Relaxed surfaces of CsTe4Y16Bi14Ni14 (Pm)

Miller indices refer to the conventional cell with roughly a = 7.8 Å, b = 4.5 Å, c = 34.9 Å, beta = 89.9°. A slab's termination, or an adsorbate's site, needn't be the most stable one. Unless it was free, the lattice is the bulk crystal's, which may come from another functional.

A (21-2) slab (56 Bi, 4 Cs, 56 Ni, 16 Te and 64 Y atoms), relaxed in r2SCAN+rVV10 with the first 73 atoms held:
196
Lattice="11.9461 0 0 5.1433 35.5266 0 0 0 28.2724" pbc="T T F"
Ni 10.248 11.682 11.983
Y 14.513 20.198 12.037
Y 3.418 5.077 12.099
Bi 11.954 22.109 12.213
Bi 12.808 7.017 12.275
Ni 5.127 15.518 12.332
Y 10.246 8.925 12.45
Y 9.393 24.037 12.385
Bi 7.688 10.847 12.625
Bi 6.833 25.957 12.56
Ni 0.858 4.278 12.736
Ni 11.953 19.355 12.68
Y 4.27 27.959 12.717
Y 5.126 12.765 12.798
Bi 13.659 29.731 12.92
Bi 2.567 14.683 12.973
Ni 6.833 23.196 13.028
Ni 7.687 8.091 13.093
Y 11.952 16.605 13.146
Y 11.088 31.675 13.077
Bi 9.393 18.52 13.322
Te 8.532 33.314 13.303
Te 10.251 3.501 13.376
Ni 2.566 11.929 13.44
Ni 13.658 26.996 13.383
Y 6.832 20.445 13.494
Y 7.69 5.325 13.565
Bi 5.126 7.264 13.731
Bi 4.272 22.356 13.67
Ni 9.392 15.765 13.789
Y 13.658 24.284 13.843
Y 2.566 9.173 13.908
Bi 11.098 26.203 14.017
Bi 11.951 11.094 14.081
Ni 4.272 19.602 14.137
Ni 5.129 4.547 14.197
Y 8.539 28.205 14.179
Y 9.391 13.013 14.255
Bi 6.831 14.93 14.43
Bi 5.977 29.971 14.377
Ni 11.95 8.337 14.548
Ni 11.097 23.443 14.485
Y 4.271 16.853 14.603
Y 15.374 31.917 14.56
Cs 5.11 0.824 14.807
Te 2.561 3.762 14.821
Bi 13.657 18.767 14.779
Ni 5.977 27.242 14.84
Te 12.81 33.546 14.779
Ni 6.831 12.177 14.897
Y 11.947 5.572 15.013
Y 11.096 20.693 14.951
Bi 8.537 22.604 15.127
Bi 9.391 7.512 15.189
Ni 13.656 16.012 15.246
Y 5.976 24.532 15.299
Y 6.829 9.419 15.363
Bi 4.271 11.342 15.539
Bi 15.362 26.452 15.473
Ni 9.387 4.773 15.649
Ni 8.536 19.849 15.594
Y 12.799 28.454 15.631
Y 13.656 13.26 15.712
Bi 10.242 30.226 15.833
Bi 11.096 15.177 15.887
Ni 15.362 23.691 15.942
Ni 4.27 8.586 16.006
Y 7.671 32.17 15.991
Y 8.535 17.1 16.06
Bi 5.976 19.014 16.235
Te 5.115 33.808 16.217
Te 6.834 3.996 16.289
Ni 10.241 27.491 16.296
Bi 5.834 25.102 8.161
Bi 12.778 28.868 8.325
Y 15.394 27.171 8.461
Bi 13.561 13.847 8.56
Ni 10.894 18.332 8.63
Bi 8.373 17.69 8.74
Ni 5.836 22.543 8.84
Te 7.907 32.218 8.772
Y 11.104 15.826 8.854
Ni 6.645 7.115 9.037
Y 10.476 30.876 9.047
Te 9.261 2.886 9.115
Bi 3.33 21.539 9.142
Bi 4.125 6.451 9.154
Y 5.97 19.73 9.192
Ni 12.799 26.285 9.208
Cs 5.827 35.386 9.156
Ni 13.536 11.294 9.252
Y 6.814 4.604 9.393
Y 12.81 23.558 9.501
Bi 10.213 25.376 9.491
Y 1.714 8.465 9.59
Bi 11.027 10.303 9.553
Ni 8.525 15.026 9.613
Y 7.637 27.236 9.749
Y 8.549 12.285 9.921
Bi 5.953 14.116 9.891
Bi 5.204 29.185 9.889
Ni 3.452 18.933 9.96
Ni 4.273 3.857 10.138
Y 3.417 16.002 10.16
Bi 12.884 18.042 10.306
Ni 10.262 22.791 10.293
Y 14.518 30.859 10.266
Ni 11.133 7.693 10.367
Te 12.16 32.824 10.411
Te 1.76 3.122 10.526
Ni 5.109 26.461 10.5
Y 11.117 4.734 10.604
Y 10.211 19.885 10.577
Bi 7.733 21.891 10.625
Bi 8.624 6.816 10.728
Ni 6 11.535 10.708
Ni 12.807 15.274 10.876
Y 5.109 23.742 10.93
Y 5.94 8.626 10.988
Bi 3.466 10.634 11.041
Bi 14.531 25.68 11.136
Ni 7.646 19.13 11.213
Y 11.948 27.65 11.236
Y 12.806 12.497 11.332
Ni 8.537 4.037 11.409
Bi 9.36 29.385 11.437
Bi 10.27 14.41 11.546
Y 6.908 31.387 11.499
Ni 3.377 7.881 11.614
Ni 14.449 22.951 11.556
Y 7.695 16.335 11.653
Te 16.226 32.948 11.737
Cs 8.683 0.345 11.926
Bi 5.141 18.213 11.854
Ni 9.362 26.709 11.907
Te 5.99 3.216 12
Y 4.236 5.848 16.398
Ni 11.075 12.469 16.401
Y 3.427 20.923 16.439
Bi 1.735 7.811 16.619
Bi 12.84 22.829 16.575
Ni 5.947 16.313 16.728
Y 11.094 9.676 16.845
Y 10.279 24.775 16.77
Bi 7.706 26.667 16.832
Bi 8.563 11.601 16.996
Ni 1.66 5.078 17.072
Ni 12.764 20.123 17.065
Y 5.06 28.731 17.057
Y 6.008 13.545 17.196
Bi 3.434 15.437 17.285
Ni 7.668 23.95 17.403
Bi 14.387 30.351 17.397
Ni 8.489 8.893 17.475
Y 12.769 17.375 17.532
Y 12.06 32.557 17.466
Ni 14.369 27.651 17.583
Te 11.093 4.218 17.69
Te 9.399 33.861 17.74
Y 8.495 6.141 17.849
Ni 3.396 12.725 17.818
Bi 10.19 19.203 17.783
Cs 1.737 1.299 17.943
Y 7.739 21.234 17.902
Ni 10.141 16.47 18.005
Bi 5.915 7.967 18.187
Bi 5.104 23.117 18.192
Y 14.454 25.056 18.178
Ni 5.809 5.284 18.253
Y 3.473 9.999 18.324
Ni 5.047 20.364 18.367
Y 9.411 28.852 18.463
Bi 12.773 11.873 18.596
Y 10.2 13.845 18.623
Bi 11.94 26.949 18.561
Y 16.142 32.383 18.649
Ni 11.898 24.166 18.668
Ni 12.725 9.157 18.753
Y 5.118 17.623 18.95
Ni 6.96 28.009 18.915
Bi 7.689 15.752 18.997
Te 3.374 4.673 19.107
Ni 7.625 12.96 19.09
Y 11.801 21.412 19.195
Bi 6.753 30.523 19.194
Y 12.829 6.403 19.25
Ni 2.658 16.865 19.361
Bi 14.481 19.57 19.354
Te 13.815 33.9 19.424
Ni 10.429 5.817 19.509
Y 6.982 25.301 19.507
Y 7.522 10.18 19.605
Bi 9.411 23.429 19.637
Bi 10.209 8.414 19.765
Y 2.643 14.046 19.928
Bi 5.125 12.226 20.049

A (21-1) slab (56 Bi, 4 Cs, 56 Ni, 16 Te and 64 Y atoms), relaxed in r2SCAN+rVV10 with the first 71 atoms held:
196
Lattice="11.9461 0 0 -3.3858 35.1529 0 0 0 28.0767" pbc="T T F"
Ni -0.841 18.602 11.942
Y 5.976 30.721 11.886
Bi 4.279 6.466 11.988
Y 8.546 23.292 12.036
Ni 1.719 11.14 12.083
Ni 4.275 3.698 12.22
Y -0.841 15.823 12.178
Te 3.42 32.336 12.247
Y 1.717 8.353 12.32
Bi 5.986 25.19 12.37
Bi 8.545 17.717 12.512
Ni 5.985 22.401 12.607
Bi -0.842 10.254 12.654
Ni 8.544 14.933 12.749
Y 3.427 27.172 12.696
Te 1.722 2.871 12.793
Y 5.984 19.621 12.843
Ni 11.104 7.469 12.891
Y 8.543 12.151 12.985
Bi 0.865 28.915 13.04
Y 11.107 4.672 13.133
Bi 3.424 21.511 13.177
Bi 5.984 14.047 13.319
Ni 0.864 26.157 13.275
Ni 3.424 18.728 13.414
Y -1.684 30.839 13.384
Bi 8.543 6.592 13.459
Y 0.864 23.418 13.508
Ni 5.983 11.265 13.556
Ni 8.546 3.845 13.698
Y 3.423 15.949 13.651
Te 7.698 32.445 13.737
Y 5.983 8.479 13.794
Bi -1.696 25.317 13.841
Cs 8.527 0.084 13.997
Bi 0.863 17.842 13.984
Bi 3.422 10.379 14.125
Ni -1.696 22.527 14.079
Ni 0.863 15.059 14.221
Y 7.687 27.3 14.164
Te 5.978 3.011 14.255
Y -1.697 19.747 14.316
Ni 3.421 7.593 14.362
Y 0.862 12.278 14.458
Bi 5.13 29.048 14.513
Y 3.418 4.799 14.596
Bi 7.689 21.637 14.649
Ni 5.129 26.284 14.747
Bi 10.248 14.173 14.791
Y 2.559 30.973 14.831
Bi 0.862 6.718 14.933
Ni 7.688 18.853 14.887
Ni 10.248 11.391 15.028
Y 5.129 23.544 14.981
Y 7.688 16.075 15.123
Ni 0.858 3.95 15.164
Te 0.003 32.587 15.192
Y 10.246 8.604 15.264
Bi 2.569 25.442 15.314
Bi 5.128 17.968 15.456
Bi 7.688 10.505 15.598
Ni 2.568 22.652 15.551
Y 0.01 27.423 15.641
Te 10.251 3.122 15.738
Ni 5.127 15.184 15.693
Ni 7.687 7.72 15.836
Y 2.567 19.873 15.788
Y 5.126 12.403 15.93
Bi -2.552 29.167 15.985
Y 7.69 4.924 16.077
Bi 0.008 21.763 16.122
Bi 10.113 9.781 8.186
Te 0.689 2.754 8.434
Bi -0.026 28.486 8.434
Y 5.124 19.183 8.549
Bi 2.413 21.055 8.529
Ni 4.949 21.646 8.455
Y 2.491 26.815 8.489
Y 7.674 11.748 8.642
Ni 7.511 14.272 8.583
Ni 10.13 7.213 8.705
Bi 4.976 13.619 8.676
Y 10.216 4.374 8.886
Bi 7.61 6.206 8.919
Y -0.002 23.038 9.141
Ni 0.004 25.794 9.068
Ni 2.578 18.341 9.189
Te 7.066 31.781 9.241
Ni 5.098 10.89 9.327
Y 2.562 15.58 9.284
Bi 9.356 24.868 9.268
Y -2.321 30.426 9.323
Y 5.119 8.13 9.399
Bi -0.019 17.415 9.385
Bi 2.533 9.946 9.539
Ni 7.671 3.521 9.669
Y 6.842 26.719 9.784
Te 5.208 2.809 9.917
Y 9.413 19.26 9.879
Ni 9.452 22.16 9.857
Bi 4.389 28.648 9.926
Y 0.008 11.804 9.964
Ni 0.052 14.725 9.994
Y 2.589 4.333 10.122
Ni 2.585 7.288 10.138
Bi 6.942 21.269 10.109
Bi 9.482 13.818 10.265
Bi 0.069 6.398 10.428
Ni 4.246 25.927 10.413
Ni 6.834 18.497 10.512
Y 4.291 23.098 10.521
Ni 9.398 11.022 10.599
Y 6.847 15.653 10.645
Y 1.772 30.361 10.555
Ni -0.024 3.594 10.849
Te -0.593 32.231 10.845
Cs -3.239 34.927 10.784
Y 9.38 8.221 10.866
Bi 1.744 25.002 10.913
Bi 4.312 17.541 11.064
Ni 1.696 22.272 11.118
Bi 6.847 10.114 11.206
Y -0.855 26.999 11.208
Ni 4.252 14.812 11.261
Y 1.74 19.467 11.339
Te 9.417 2.742 11.378
Ni 6.775 7.388 11.384
Y 4.286 12.012 11.475
Bi 8.496 28.726 11.559
Y 6.841 4.624 11.745
Bi -0.814 21.331 11.698
Bi 1.733 13.868 11.832
Ni 8.508 26.007 11.793
Ni 9.367 26.411 16.225
Bi 2.603 14.313 16.275
Bi 5.151 6.856 16.361
Ni -0.019 19.005 16.389
Y 6.923 31.048 16.432
Ni 2.538 11.56 16.525
Y 9.396 23.666 16.472
Ni 5.1 4.127 16.608
Y 0.024 16.206 16.632
Te 4.351 32.698 16.653
Y 2.595 8.756 16.767
Bi 6.831 25.551 16.759
Bi 9.409 18.09 16.922
Cs 5.211 0.325 17.001
Bi 0.029 10.646 17.021
Ni 6.787 22.816 17.039
Y 4.249 27.616 17.095
Te 2.56 3.193 17.151
Ni 9.351 15.334 17.177
Ni -0.02 7.919 17.341
Y 6.825 20.04 17.268
Y 9.354 12.567 17.423
Y -0.044 5.148 17.468
Bi 1.613 29.183 17.537
Bi 4.223 21.84 17.643
Ni 1.724 26.443 17.707
Y -0.713 31.296 17.731
Ni 6.723 11.618 17.814
Bi 6.777 14.37 17.816
Ni 4.28 19.069 17.843
Ni 9.276 4.282 17.859
Bi 9.334 6.996 18.027
Y 1.702 23.785 17.978
Y 4.298 16.395 18.147
Y 6.775 8.939 18.187
Ni -0.959 22.921 18.327
Bi -0.862 25.703 18.37
Te 8.629 32.505 18.373
Ni 1.633 15.482 18.487
Y 8.497 27.606 18.492
Te 6.806 3.513 18.639
Ni 4.226 8.04 18.598
Bi 1.714 18.263 18.557
Bi 4.271 10.814 18.748
Y -0.87 20.132 18.69
Y 1.714 12.697 18.845
Y 4.341 5.246 18.887
Ni 5.857 26.623 18.949
Y 3.399 31.117 18.941
Ni 1.916 4.651 19.067
Ni 8.455 19.24 19.119
Ni -0.745 11.9 19.198
Bi 8.566 22.034 19.248
Bi 6.007 29.309 19.198
Y 5.94 23.842 19.309
Bi -0.867 14.583 19.408
Y 8.407 16.441 19.436
Y -0.779 9.027 19.537
Bi 1.74 7.195 19.575
Bi 3.476 25.784 19.621
Te 1.057 32.753 19.696
Cs 1.639 0.303 19.751
Bi 6.015 18.405 19.867

A (21-1) slab (56 Bi, 4 Cs, 56 Ni, 16 Te and 64 Y atoms), relaxed in r2SCAN+rVV10 with the first 72 atoms held:
196
Lattice="11.9461 0 0 -3.3858 35.1529 0 0 0 28.0634" pbc="T T F"
Ni 3.424 18.728 11.942
Y -1.684 30.839 11.912
Bi 8.543 6.592 11.987
Y 0.864 23.418 12.036
Ni 5.983 11.265 12.084
Ni 8.546 3.845 12.226
Y 3.423 15.949 12.178
Y 5.983 8.479 12.321
Te 7.698 32.445 12.265
Bi -1.696 25.317 12.369
Cs 8.527 0.084 12.525
Bi 0.863 17.842 12.512
Ni -1.696 22.527 12.607
Bi 3.422 10.379 12.653
Ni 0.863 15.059 12.749
Y 7.687 27.3 12.692
Te 5.978 3.011 12.782
Y -1.697 19.747 12.843
Ni 3.421 7.593 12.89
Y 0.862 12.278 12.986
Bi 5.13 29.048 13.04
Y 3.418 4.799 13.124
Bi 7.689 21.637 13.177
Bi 10.248 14.173 13.319
Ni 5.129 26.284 13.275
Ni 7.688 18.853 13.414
Y 2.559 30.973 13.358
Bi 0.862 6.718 13.46
Y 5.129 23.544 13.509
Ni 10.248 11.391 13.556
Ni 0.858 3.95 13.692
Y 7.688 16.075 13.651
Te 0.003 32.587 13.72
Y 10.246 8.604 13.792
Bi 2.569 25.442 13.842
Bi 5.128 17.968 13.984
Bi 7.688 10.505 14.126
Ni 2.568 22.652 14.079
Ni 5.127 15.184 14.221
Y 0.01 27.423 14.169
Te 10.251 3.122 14.265
Y 2.567 19.873 14.316
Ni 7.687 7.72 14.364
Y 5.126 12.403 14.458
Bi -2.552 29.167 14.513
Y 7.69 4.924 14.605
Bi 0.008 21.763 14.649
Ni 9.394 26.409 14.748
Bi 2.567 14.299 14.791
Bi 5.126 6.843 14.932
Ni 0.007 18.979 14.887
Y 6.845 31.091 14.856
Ni 2.566 11.516 15.028
Y 9.393 23.67 14.981
Y 0.006 16.201 15.123
Ni 5.129 4.097 15.17
Te 4.281 32.697 15.209
Y 2.566 8.73 15.266
Bi 6.833 25.569 15.314
Cs 5.11 0.336 15.47
Bi 9.393 18.094 15.457
Bi 0.005 10.63 15.598
Ni 6.833 22.778 15.552
Y 4.27 27.551 15.636
Te 2.561 3.263 15.727
Ni 9.392 15.31 15.694
Ni 0.004 7.844 15.834
Y 6.832 19.998 15.788
Y 9.391 12.529 15.93
Bi 1.713 29.3 15.985
Y 0.001 5.051 16.069
Bi 4.272 21.888 16.122
Bi 2.45 9.911 8.19
Bi 4.23 28.599 8.418
Te 4.928 2.812 8.483
Y 9.388 19.308 8.549
Bi 6.677 21.18 8.528
Ni 9.213 21.771 8.453
Y 6.759 26.925 8.488
Y -0.003 11.871 8.642
Ni -0.17 14.394 8.583
Ni 2.452 7.341 8.705
Bi 9.242 13.741 8.676
Y 2.547 4.497 8.899
Bi -0.062 6.328 8.916
Y 4.26 23.162 9.141
Ni 4.266 25.915 9.067
Te -0.703 31.749 9.134
Ni 6.843 18.466 9.189
Ni 9.364 11.012 9.328
Y 6.828 15.706 9.283
Bi 1.67 24.994 9.266
Y 1.913 30.515 9.285
Y 9.389 8.251 9.4
Bi 4.246 17.54 9.384
Bi 6.799 10.063 9.542
Ni 0.031 3.659 9.672
Cs -2.557 34.887 9.673
Y -0.854 26.846 9.779
Te 9.499 2.868 9.922
Y 1.732 19.385 9.879
Ni 1.769 22.286 9.857
Bi 8.638 28.772 9.937
Y 4.277 11.934 9.966
Ni 4.318 14.852 9.994
Y 6.86 4.431 10.105
Ni 6.852 7.401 10.134
Bi -0.74 21.394 10.108
Bi 1.802 13.943 10.265
Bi 4.343 6.522 10.426
Ni 8.509 26.043 10.408
Ni -0.848 18.622 10.512
Y 8.555 23.223 10.519
Y 6.005 30.45 10.549
Ni 1.72 11.148 10.599
Y -0.834 15.779 10.645
Te 3.618 32.34 10.777
Ni 4.235 3.673 10.861
Y 1.699 8.345 10.863
Bi 6.007 25.125 10.916
Bi 8.577 17.666 11.064
Ni 5.959 22.397 11.117
Bi -0.832 10.238 11.206
Y 3.412 27.119 11.208
Ni 8.517 14.937 11.261
Y 6.005 19.593 11.339
Te 1.739 2.875 11.417
Ni 11.041 7.512 11.389
Y 8.551 12.137 11.475
Bi 0.818 28.847 11.559
Y 11.102 4.743 11.747
Bi 3.449 21.457 11.698
Bi 5.998 13.995 11.833
Ni 0.825 26.13 11.79
Ni 1.686 26.535 16.22
Bi 6.867 14.439 16.275
Bi 9.417 6.981 16.367
Ni 4.246 19.131 16.39
Y -0.765 31.207 16.43
Ni 6.804 11.688 16.525
Y 1.713 23.79 16.472
Ni 9.369 4.235 16.613
Y 4.289 16.332 16.632
Te 8.583 32.824 16.629
Y 6.863 8.883 16.767
Bi -0.852 25.676 16.758
Bi 1.728 18.216 16.923
Bi 4.294 10.774 17.021
Ni -0.895 22.942 17.041
Y 8.517 27.747 17.098
Te 6.84 3.339 17.159
Ni 1.669 15.46 17.178
Ni 4.252 8.052 17.341
Y -0.856 20.166 17.268
Y 1.673 12.693 17.421
Y 4.244 5.286 17.474
Bi 5.866 29.315 17.488
Bi 8.489 21.966 17.644
Ni 5.992 26.573 17.702
Ni 1.599 4.435 17.85
Ni -0.957 11.744 17.814
Bi -0.904 14.497 17.816
Ni 8.546 19.194 17.844
Y 3.531 31.502 17.809
Bi 1.662 7.132 18.021
Y 5.97 23.907 17.978
Y 8.562 16.52 18.148
Y 11.041 9.065 18.186
Te 0.929 32.913 18.185
Ni 3.307 23.045 18.326
Bi 3.413 25.821 18.363
Cs 1.414 0.566 18.474
Ni 5.898 15.609 18.487
Y 0.834 27.716 18.488
Ni 8.488 8.167 18.598
Bi 5.979 18.39 18.557
Te 11.097 3.681 18.651
Bi 8.538 10.941 18.747
Y 3.394 20.258 18.691
Y 5.982 12.824 18.846
Y 8.596 5.363 18.89
Y 7.667 31.205 18.938
Ni -1.819 26.754 18.95
Ni 6.171 4.775 19.093
Ni 0.772 19.367 19.119
Ni 3.523 12.031 19.197
Bi 0.884 22.161 19.247
Bi -1.626 29.434 19.186
Y -1.742 23.973 19.311
Bi 3.398 14.711 19.408
Y 0.727 16.567 19.438
Y 3.495 9.153 19.54
Bi 6.011 7.33 19.576
Bi 7.74 25.916 19.612
Te 5.332 32.649 19.844
Bi -1.667 18.531 19.865

A (212) slab (56 Bi, 4 Cs, 56 Ni, 16 Te and 64 Y atoms), relaxed in r2SCAN+rVV10 with the first 96 atoms held:
196
Lattice="11.9461 0 0 -5.0809 35.5146 0 0 0 30.4736" pbc="T T F"
Y 0.025 20.267 12.412
Ni 4.288 11.752 12.481
Y 2.586 24.024 12.543
Te 8.556 3.322 12.569
Ni 6.849 15.505 12.611
Bi -0.833 7.005 12.683
Ni -2.536 19.26 12.743
Y 5.148 27.861 12.69
Bi 1.727 10.752 12.812
Y -4.248 31.501 12.788
Bi 4.289 14.506 12.943
Ni 0.025 23.018 12.874
Cs 3.415 0.324 13.042
Ni 2.586 26.735 12.999
Bi 6.85 18.26 13.074
Bi -2.535 22.015 13.205
Y 5.994 4.983 13.346
Bi 0.026 25.78 13.338
Y 8.551 8.75 13.474
Bi 2.587 29.465 13.457
Te 5.142 32.975 13.54
Y -0.833 12.508 13.606
Ni 3.434 4.041 13.688
Y 1.728 16.265 13.738
Ni 5.992 7.751 13.808
Ni 8.553 11.508 13.938
Y 4.289 20.023 13.869
Te 0.866 3.095 14.019
Y 6.85 23.779 14.001
Bi 3.43 6.761 14.139
Ni -0.832 15.261 14.069
Y -2.537 27.62 14.143
Ni 1.729 19.015 14.2
Bi 5.992 10.508 14.27
Ni 4.29 22.774 14.332
Y 0.038 31.243 14.268
Bi 8.553 14.261 14.401
Bi -0.832 18.016 14.532
Ni 6.851 26.492 14.456
Bi 1.729 21.77 14.663
Y 10.252 4.742 14.795
Bi 4.291 25.535 14.795
Y 0.871 8.505 14.933
Bi 6.852 29.227 14.916
Te -2.526 32.71 15.01
Ni 7.692 3.778 15.134
Y 3.431 12.263 15.063
Y 5.993 16.021 15.195
Ni 10.255 7.506 15.263
Y 8.554 19.778 15.326
Ni 0.871 11.263 15.395
Te 5.139 2.834 15.483
Ni 3.432 15.016 15.526
Y -0.831 23.535 15.458
Bi 7.696 6.516 15.598
Y 1.731 27.372 15.605
Bi 10.256 10.263 15.727
Ni 5.993 18.771 15.657
Y 4.281 31.012 15.703
Ni 8.555 22.53 15.789
Bi 0.872 14.017 15.858
Ni -0.831 26.246 15.913
Bi 3.433 17.771 15.989
Cs 6.863 35.35 15.957
Bi 5.994 21.526 16.12
Y 2.577 4.494 16.26
Bi -3.391 25.292 16.253
Y 5.134 8.261 16.388
Bi -0.83 28.976 16.372
Y 7.696 12.019 16.521
Te 1.725 32.486 16.454
Ni 0.017 3.552 16.602
Ni 2.575 7.262 16.722
Y -1.689 15.776 16.652
Y 0.872 19.534 16.784
Te 9.395 2.606 16.934
Ni 5.136 11.019 16.853
Y 3.433 23.29 16.915
Ni 7.697 14.772 16.983
Bi 0.014 6.272 17.054
Ni -1.688 18.526 17.114
Y 5.992 27.131 17.058
Bi 2.575 10.019 17.185
Ni 0.873 22.285 17.246
Y -3.379 30.754 17.183
Bi 5.136 13.772 17.315
Bi 7.697 17.527 17.446
Ni 3.434 26.003 17.371
Bi -1.688 21.281 17.577
Y 6.835 4.253 17.71
Bi 0.874 25.046 17.71
Y 9.4 8.017 17.847
Bi 3.435 28.738 17.831
Te 6.003 32.221 17.924
Ni 4.275 3.289 18.048
Y 0.014 11.774 17.978
Te 7.538 4.242 8.314
Y 5.12 5.738 9.155
Y 7.728 9.461 9.21
Y -1.66 13.222 9.343
Y 0.902 16.983 9.483
Bi 2.576 7.521 9.618
Y 3.451 20.738 9.619
Ni 2.58 4.746 9.691
Ni 5.194 8.476 9.666
Bi 5.163 11.242 9.724
Te 0.115 3.88 9.81
Ni 7.77 12.183 9.756
Y 5.972 24.52 9.758
Bi 7.724 14.977 9.857
Ni -1.613 15.937 9.891
Bi -1.66 18.735 9.995
Ni 0.942 19.694 10.039
Y -3.467 28.346 10.03
Cs 7.273 0.852 10.098
Bi 0.891 22.485 10.128
Ni 3.486 23.456 10.17
Y 9.495 5.455 10.273
Bi 3.398 26.266 10.287
Ni 5.989 27.19 10.309
Bi 5.942 30.005 10.335
Y 0.056 9.228 10.442
Y 2.647 12.965 10.588
Y 5.209 16.718 10.719
Ni 6.848 4.516 10.866
Ni 9.419 8.259 10.922
Y 7.768 20.472 10.855
Ni 0.036 11.999 11.036
Y -1.626 24.223 10.989
Te 4.319 3.532 11.165
Ni 2.603 15.744 11.164
Y 0.854 27.932 11.244
Bi 6.92 7.215 11.256
Ni 5.162 19.499 11.296
Bi 9.466 10.959 11.377
Ni 7.708 23.257 11.427
Bi 0.092 14.704 11.501
Bi 2.651 18.459 11.637
Ni -1.69 26.952 11.588
Y 3.534 31.576 11.583
Bi 5.207 22.215 11.763
Te 0.998 33.028 11.823
Bi 7.746 25.966 11.909
Bi -1.613 29.784 11.884
Y 1.723 5.289 11.973
Y 4.295 9.005 12.003
Y 6.861 12.751 12.124
Ni 11.064 4.257 12.232
Ni 1.689 8.06 12.317
Y 9.422 16.504 12.254
Y 2.522 15.565 18.122
Ni 6.854 6.976 18.193
Ni 9.412 10.753 18.345
Y 5.081 19.322 18.252
Te 1.745 2.428 18.362
Y 7.619 23.053 18.363
Ni 0.012 14.507 18.487
Y -1.69 26.945 18.522
Ni 2.565 18.278 18.627
Bi 4.338 5.983 18.673
Bi 6.856 9.737 18.743
Y 0.931 30.465 18.735
Ni 5.109 22.046 18.78
Ni 7.709 25.704 18.85
Bi 9.416 13.489 18.882
Bi 0.011 17.261 19.022
Y 11.282 4.057 19.141
Ni 8.824 3.387 19.197
Bi 2.573 21.013 19.152
Cs 3.094 34.693 19.189
Y 1.772 7.748 19.27
Bi 5.109 24.795 19.259
Bi 7.636 28.369 19.298
Te -1.63 32.024 19.301
Y 4.339 11.498 19.396
Ni -0.885 6.869 19.499
Y 6.894 15.252 19.522
Ni 1.662 10.586 19.616
Ni 4.206 14.347 19.736
Y -2.501 19.012 19.657
Y 0.076 22.766 19.794
Ni 6.755 18.102 19.868
Y 2.56 26.626 19.876
Bi 8.621 5.788 20.025
Ni -2.647 21.851 19.99
Bi -0.753 9.478 20.105
Ni -0.1 25.531 20.112
Y 5.291 30.355 20.125
Bi 1.809 13.215 20.219
Bi 4.364 16.97 20.347
Bi 6.917 20.726 20.481
Bi -2.48 24.48 20.519
Te 2.674 31.427 20.921
Bi 0.066 28.052 20.982
Y -2.517 29.93 21.176
Te 7.027 30.933 22.415
